Relaxed surfaces of ScTi5N4 (P-1)

Miller indices refer to the conventional cell with roughly a = 7.3 Å, b = 7.3 Å, c = 5.3 Å, alpha = 88.8°, beta = 62.9°, gamma = 68.0°. A slab's termination, or an adsorbate's site, needn't be the most stable one. Unless it was free, the lattice is the bulk crystal's, which may come from another functional.

A (111) slab (24 N, 6 Sc and 30 Ti atoms), relaxed in PBEsol:
60
Lattice="6.822 0 0 -2.4752 7.8319 0 0 0 26.0365" pbc="T T F"
N 5.058 1.588 7.504
N 2.412 2.918 7.503
N 3.903 5.54 7.519
Ti 3.161 0.992 7.612
Sc 0.322 2.262 7.596
Ti 1.96 4.926 7.611
N 1.107 6.803 7.559
Ti 3.047 7.416 7.75
Ti 4.319 3.519 7.761
Ti -0.878 6.172 7.792
Ti 5.113 1.613 9.646
Ti 3.895 5.534 9.644
N 0.275 2.242 9.736
Sc 2.367 2.903 9.783
N 4.43 3.551 9.829
N -0.918 6.166 9.766
Ti 1.122 6.811 9.785
N 3.15 7.452 9.772
Ti 0.769 0.252 9.856
Ti -0.462 4.147 9.889
Ti 0.38 2.267 11.798
Ti -0.864 6.191 11.783
N 0.886 0.278 11.919
N 2.36 2.898 11.947
Ti 4.407 3.537 11.95
N 1.08 6.796 11.906
Sc 3.144 7.453 11.928
N -0.393 4.18 11.965
Ti 2.834 0.895 12.07
Ti 1.564 4.797 12.071
Ti 2.436 2.922 13.966
Ti 1.166 6.824 13.966
Sc 0.856 0.265 14.108
N 2.92 0.923 14.131
N 4.393 3.539 14.072
Ti -0.407 4.182 14.087
N 1.64 4.821 14.09
N 3.114 7.441 14.117
Ti 3.62 5.452 14.238
Ti 4.864 1.528 14.254
Ti 4.462 3.572 16.148
N -0.43 4.168 16.208
Ti 3.231 7.467 16.18
N 0.85 0.266 16.264
Ti 2.878 0.908 16.252
N 4.918 1.553 16.271
Sc 1.633 4.816 16.253
N 3.725 5.477 16.3
Ti 0.105 2.185 16.392
Ti -1.113 6.106 16.39
Ti 4.878 1.547 18.244
Ti 0.953 0.303 18.287
Ti -0.319 4.2 18.276
Ti 2.04 2.793 18.425
Sc 3.678 5.457 18.44
Ti 0.839 6.727 18.425
N 2.893 0.916 18.478
N 0.097 2.179 18.518
N 1.588 4.8 18.534
N -1.058 6.131 18.532

A (111) slab (24 N, 6 Sc and 30 Ti atoms), relaxed in PBEsol:
60
Lattice="6.822 0 0 -2.4752 7.8319 0 0 0 26.0088" pbc="T T F"
N 0.279 2.243 7.486
N 4.452 3.561 7.543
N -0.888 6.173 7.506
N 3.143 7.446 7.5
Ti 5.201 1.641 7.595
Sc 2.382 2.907 7.599
Ti 3.996 5.563 7.611
Ti 0.749 0.233 7.719
Ti -0.47 4.156 7.765
Ti 1.13 6.812 7.762
Ti 0.358 2.258 9.622
Ti -0.911 6.177 9.64
N 2.367 2.899 9.724
N 1.078 6.796 9.745
N 0.885 0.281 9.762
Ti 4.421 3.527 9.784
N -0.39 4.177 9.809
Sc 3.156 7.473 9.767
Ti 2.826 0.898 9.859
Ti 1.566 4.791 9.853
Ti 2.436 2.921 11.765
Ti 1.157 6.821 11.784
Sc 0.854 0.29 11.937
N 4.398 3.537 11.889
Ti -0.399 4.159 11.906
N 1.645 4.818 11.902
N 3.116 7.446 11.941
N 2.923 0.927 11.958
Ti 3.617 5.452 12.036
Ti 4.859 1.526 12.076
Ti 4.456 3.564 13.933
Ti 3.224 7.47 13.973
N 0.848 0.271 14.107
Ti 2.892 0.93 14.102
N 4.917 1.552 14.12
N -0.43 4.162 14.051
Sc 1.64 4.8 14.072
N 3.724 5.475 14.067
Ti 0.057 2.168 14.243
Ti -1.139 6.1 14.225
Ti -0.333 4.191 16.15
Ti 0.927 0.299 16.156
N 2.883 0.912 16.199
Ti 4.894 1.562 16.225
N 1.608 4.808 16.247
Sc 3.684 5.448 16.241
N 0.126 2.19 16.285
N -1.06 6.125 16.264
Ti 2.136 2.831 16.387
Ti 0.929 6.745 16.369
Ti 2.963 0.933 18.244
Ti -1.112 6.109 18.247
Ti 1.744 4.857 18.29
Sc 0.111 2.183 18.409
Ti 4.114 3.448 18.413
Ti 2.844 7.358 18.398
N 4.863 1.528 18.466
N 2.214 2.846 18.523
N 3.697 5.475 18.509
N 0.906 6.749 18.503

A (22-1) slab (40 N, 10 Sc and 50 Ti atoms), relaxed in PBEsol:
100
Lattice="8.2137 0 0 0.0016 13.0099 0 0 0 23.8702" pbc="T T F"
N 4.109 3.158 7.521
N 8.21 3.247 7.499
N 2.056 5.449 7.517
N 2.057 9.672 7.519
N 6.152 9.744 7.497
N 0.003 11.871 7.505
Sc 0.01 1.054 7.593
Ti 4.109 5.2 7.629
Ti 8.209 5.234 7.611
N 6.155 5.368 7.561
Sc 6.145 7.54 7.614
Ti 2.055 11.705 7.623
Ti 6.158 11.734 7.603
N 4.104 11.951 7.562
Ti 2.06 3.401 7.732
Ti 4.097 1.02 7.795
Ti 6.153 3.377 7.777
Ti 2.063 7.556 7.776
Ti 0.001 9.87 7.759
Ti 4.105 9.917 7.75
Ti 0.004 3.186 9.634
Ti 4.101 3.17 9.644
Ti 2.052 9.695 9.647
Ti 6.161 9.669 9.632
N 8.211 1.103 9.733
N 6.162 7.556 9.739
N 4.108 1.062 9.769
N 2.051 3.253 9.773
N 6.16 3.296 9.824
Sc 2.05 5.426 9.782
Ti 6.162 5.409 9.803
N 2.053 7.61 9.76
N 4.11 9.806 9.771
N 8.21 9.757 9.824
Ti 4.127 11.933 9.788
Sc 8.193 11.92 9.787
Ti 2.041 1.215 9.877
Ti 6.172 1.246 9.877
Ti 4.115 7.739 9.859
Ti 8.204 7.73 9.89
Ti 4.11 1.007 11.783
Ti 8.209 0.999 11.796
Ti 2.056 7.529 11.793
Ti 6.156 7.487 11.781
N 6.159 1.17 11.921
Sc 2.027 3.286 11.946
Ti 6.186 3.313 11.926
N 6.162 5.432 11.91
N 4.11 7.623 11.914
Sc 4.132 9.815 11.924
Ti 8.187 9.788 11.944
N 8.214 11.931 11.949
N 4.109 11.983 11.91
N 2.05 1.118 11.96
N 2.049 5.478 11.957
N 8.211 7.669 11.96
Ti 0.003 5.614 12.089
Ti 4.103 5.572 12.077
Ti 2.05 12.094 12.087
Ti 6.165 12.102 12.075
N 6.163 3.344 14.046
Ti 2.044 5.362 14.011
Ti 6.17 5.371 13.98
N 8.213 9.805 14.047
Ti 4.118 11.886 13.993
Ti 8.201 11.856 13.994
Ti 2.033 1.168 14.082
Sc 6.18 1.181 14.084
N 2.05 3.295 14.099
N 4.107 5.491 14.11
N 8.212 5.545 14.131
Sc 4.109 7.675 14.088
Ti 8.212 7.693 14.067
N 4.108 9.848 14.097
N 2.052 12.039 14.101
N 6.162 11.999 14.137
Ti 4.107 3.406 14.223
Ti 8.212 3.432 14.238
Ti 2.059 9.931 14.226
Ti 6.156 9.915 14.236
Ti 2.054 3.184 16.12
Ti 6.159 3.231 16.111
Ti 4.097 5.545 16.095
Ti 0.007 9.724 16.093
Ti 4.099 9.7 16.138
Ti 2.062 12.082 16.076
Ti 4.105 1.396 16.247
Ti 2.05 7.901 16.241
N 2.055 1.15 16.308
Ti 0.002 1.367 16.267
Sc 0.015 5.561 16.256
N 0.004 7.733 16.309
Ti 6.164 7.867 16.259
N 2.05 9.943 16.349
Sc 6.149 12.047 16.277
N 6.156 1.23 16.365
N 0.008 3.357 16.373
N 4.102 3.429 16.351
N 4.104 7.653 16.354
N 6.163 9.854 16.371

A (2-21) slab (48 N, 12 Sc and 60 Ti atoms), relaxed in PBEsol:
120
Lattice="9.7512 0 0 3.803 11.5705 0 0 0 25.1789" pbc="T T F"
N 8.213 0.494 7.356
N 2.444 2.441 7.382
N 9.239 3.429 7.384
N 3.327 5.327 7.405
N 10.221 6.267 7.404
N 4.331 8.153 7.381
N 11.103 9.116 7.38
N 5.351 11.05 7.352
Ti 3.222 0.549 7.528
Sc 0.489 1.468 7.521
Ti 7.509 2.361 7.524
Ti 4.111 3.48 7.528
Ti 8.489 5.261 7.529
Ti 5.071 6.337 7.529
Ti 9.406 8.105 7.532
Ti 6.089 9.195 7.527
Sc 3.324 10.09 7.513
Ti 10.325 10.989 7.527
Ti 11.18 4.378 7.69
Ti 12.111 7.206 7.682
N 3.406 0.449 9.501
Ti 8.136 0.513 9.506
Sc 5.344 1.431 9.535
Ti 2.557 2.351 9.522
N 7.319 2.401 9.493
N 4.337 3.383 9.499
Ti 9.096 3.439 9.522
Sc 6.307 4.355 9.538
Ti 3.521 5.27 9.54
N 8.243 5.342 9.501
N 5.331 6.298 9.502
Ti 10.022 6.338 9.544
Ti 4.491 8.156 9.527
N 9.16 8.21 9.509
N 6.298 9.149 9.504
Ti 10.968 9.2 9.527
Ti 5.433 11.019 9.509
N 10.13 11.059 9.5
Ti 7.26 7.257 9.573
Ti 8.199 10.105 9.565
Ti 7.474 2.336 11.548
Ti 3.221 0.53 11.552
N 8.331 0.468 11.571
Ti 0.469 1.426 11.556
N 2.387 2.383 11.575
N 9.243 3.334 11.576
Ti 4.191 3.414 11.554
Sc 1.42 4.322 11.556
Ti 8.401 5.236 11.557
N 3.38 5.299 11.58
Ti 5.154 6.336 11.558
N 10.176 6.272 11.576
Sc 2.385 7.248 11.564
N 4.311 8.24 11.57
Ti 9.366 8.159 11.562
Ti 6.083 9.237 11.558
N 11.171 9.19 11.572
Ti 3.336 10.148 11.565
Ti 10.336 11.044 11.554
N 5.226 11.106 11.567
N 3.442 0.513 13.604
Ti 8.106 0.56 13.631
Ti 5.36 1.469 13.623
Ti 2.608 2.365 13.627
N 7.249 2.427 13.608
N 4.406 3.36 13.612
Ti 9.047 3.422 13.625
Ti 6.296 4.318 13.614
Ti 3.549 5.229 13.621
N 8.212 5.276 13.607
N 5.321 6.226 13.609
Ti 10.017 6.307 13.617
Sc 7.247 7.218 13.615
Ti 4.478 8.13 13.621
N 9.207 8.194 13.603
N 6.253 9.167 13.599
Ti 10.982 9.23 13.622
Sc 8.212 10.144 13.623
Ti 5.441 11.052 13.625
N 10.141 11.132 13.603
Sc 0.485 1.465 15.644
Ti 1.433 4.361 15.614
Ti 2.372 7.209 15.605
Ti 9.362 8.128 15.634
Ti 6.111 9.196 15.639
Sc 3.325 10.111 15.641
Ti 3.272 0.544 15.657
N 8.262 0.494 15.686
N 2.423 2.447 15.677
Ti 7.444 2.382 15.673
Ti 4.199 3.447 15.67
N 9.253 3.407 15.679
N 3.334 5.317 15.675
Ti 8.415 5.266 15.652
Ti 5.142 6.31 15.652
N 10.223 6.256 15.67
N 4.302 8.168 15.677
N 11.14 9.125 15.678
Ti 10.287 11.027 15.657
N 5.295 11.083 15.68
Ti 7.272 7.26 17.497
Ti 8.203 10.088 17.489
Ti 9.977 6.361 17.647
Ti 4.562 8.129 17.65
Ti 10.894 9.205 17.65
Ti 8.071 0.535 17.654
Sc 5.34 1.427 17.658
Ti 2.607 2.346 17.651
Ti 9.058 3.477 17.652
Sc 6.308 4.376 17.666
Ti 3.543 5.271 17.651
Ti 5.521 10.986 17.651
N 3.386 0.454 17.797
N 7.368 2.402 17.823
N 4.281 3.416 17.827
N 8.28 5.35 17.799
N 5.301 6.313 17.798
N 9.162 8.199 17.775
N 6.305 9.139 17.774
N 10.144 11.037 17.795

A (1-11) slab (24 N, 6 Sc and 30 Ti atoms), relaxed in PBEsol:
60
Lattice="6.822 0 0 1.3333 9.0461 0 0 0 24.7756" pbc="T T F"
Ti 4.976 1.693 7.559
Ti 7.026 3.912 7.568
Ti 2.292 6.1 7.559
Ti 4.319 8.404 7.554
N 3.093 1.37 7.949
N 7.124 5.821 7.946
N 2.409 8.063 7.905
N 5.066 3.646 7.967
Sc 1.042 1.139 8.562
Sc 7.135 7.886 8.551
Ti 3.112 3.391 8.674
Ti 5.113 5.601 8.657
N 5.755 0.962 9.231
N 1.005 3.231 9.241
N 5.055 7.708 9.244
N 3.046 5.455 9.257
Ti 3.802 0.654 9.835
Ti 5.862 2.931 9.841
Ti 1.089 5.19 9.845
Ti 3.109 7.433 9.835
Ti 6.264 0.483 11.18
Ti 1.497 2.766 11.195
Ti 3.521 5.048 11.226
Ti 5.545 7.285 11.208
N 4.296 0.183 11.771
N 6.375 2.449 11.757
N 1.593 4.759 11.781
N 3.595 7.014 11.794
Ti 2.243 0.002 12.378
Sc 4.284 2.269 12.378
Sc 6.346 4.55 12.397
Ti 1.565 6.816 12.397
N 2.216 2.059 12.994
N 4.256 4.37 13.019
N 6.334 6.635 13.004
N 1.547 8.85 12.981
Ti 0.287 1.771 13.55
Ti 2.311 4.052 13.581
Ti 4.366 6.336 13.596
Ti 6.419 8.579 13.568
Ti 2.719 1.629 14.93
Ti 4.768 3.888 14.935
Ti 6.828 6.165 14.941
Ti 2.033 8.432 14.941
N 0.762 1.364 15.519
N 2.803 3.588 15.534
N 4.876 5.857 15.544
N 6.909 8.157 15.531
Ti 5.518 1.217 16.118
Ti 0.696 3.428 16.101
Sc 2.766 5.68 16.214
Sc 4.829 7.979 16.225
N 3.506 0.998 16.83
N 5.564 3.173 16.809
N 7.538 5.448 16.827
N 2.733 7.802 16.871
Ti 1.517 0.718 17.217
Ti 3.605 2.907 17.208
Ti 5.654 5.125 17.217
Ti 7.645 7.461 17.221
